Relaxed point defects in InTe (P63/mmc)

Each is one defect in a periodic cell, named by the atoms that it adds and removes. Nearby atoms may have rearranged, and its site needn't be the most stable one. Unless it was free, the lattice is the bulk crystal's, which may come from another functional.

One Te vacancy (In36Te35), relaxed in r2SCAN+rVV10:
71
Lattice="-12.9203 0 0 6.4601 -11.1893 0 0 0 17.8874" pbc="T T T"
Te -4.293 -9.954 1.707
Te 4.293 -9.954 1.707
Te 0 -9.944 1.712
Te -6.46 -6.2 1.707
Te -2.159 -6.219 1.712
Te 2.159 -6.219 1.712
Te -8.615 -2.487 1.712
Te -4.305 -2.487 1.712
Te 0 -2.481 1.712
In -6.46 -8.703 3.06
In -2.153 -8.704 3.103
In 2.153 -8.704 3.103
In -8.613 -4.972 3.103
In -4.307 -4.972 3.103
In 0 -4.973 3.087
In -10.766 -1.243 3.103
In -6.46 -1.243 3.098
In -2.155 -1.243 3.103
In -6.46 -8.703 5.836
In -2.155 -8.701 5.884
In 2.155 -8.701 5.884
In -8.614 -4.975 5.884
In -4.306 -4.975 5.884
In 0 -4.973 5.869
In -10.769 -1.242 5.884
In -6.46 -1.243 5.887
In -2.151 -1.242 5.884
Te -4.324 -9.936 7.256
Te 0 -9.942 7.269
Te 4.324 -9.936 7.256
Te -6.46 -6.237 7.256
Te -2.15 -6.214 7.261
Te 2.15 -6.214 7.261
Te -8.617 -2.489 7.269
Te -4.303 -2.489 7.269
Te 0 -2.49 7.261
Te 0 -4.973 10.575
Te -6.46 -1.243 10.602
Te -2.284 -8.726 10.695
Te 2.284 -8.726 10.695
Te -8.529 -5.075 10.695
Te -4.392 -5.075 10.695
Te -10.812 -1.119 10.695
Te -2.108 -1.119 10.695
In 0 -9.949 11.986
In -4.704 -9.717 11.997
In 4.704 -9.717 11.997
In -6.46 -6.675 11.997
In -2.137 -6.207 11.993
In 2.137 -6.207 11.993
In -8.611 -2.485 11.986
In -4.31 -2.485 11.986
In 0 -2.505 11.993
In -4.406 -9.889 14.805
In 0 -9.949 14.767
In 4.406 -9.889 14.805
In -6.46 -6.331 14.805
In -2.122 -6.198 14.771
In 2.122 -6.198 14.771
In -8.611 -2.485 14.767
In -4.309 -2.485 14.767
In 0 -2.523 14.771
Te -2.168 -8.705 16.122
Te 2.168 -8.705 16.122
Te -8.604 -4.985 16.122
Te -4.316 -4.985 16.122
Te -10.772 -1.229 16.122
Te -2.148 -1.229 16.122
Te 0 -4.973 16.215
Te -6.46 -1.243 16.156
Te -6.46 -8.703 16.381
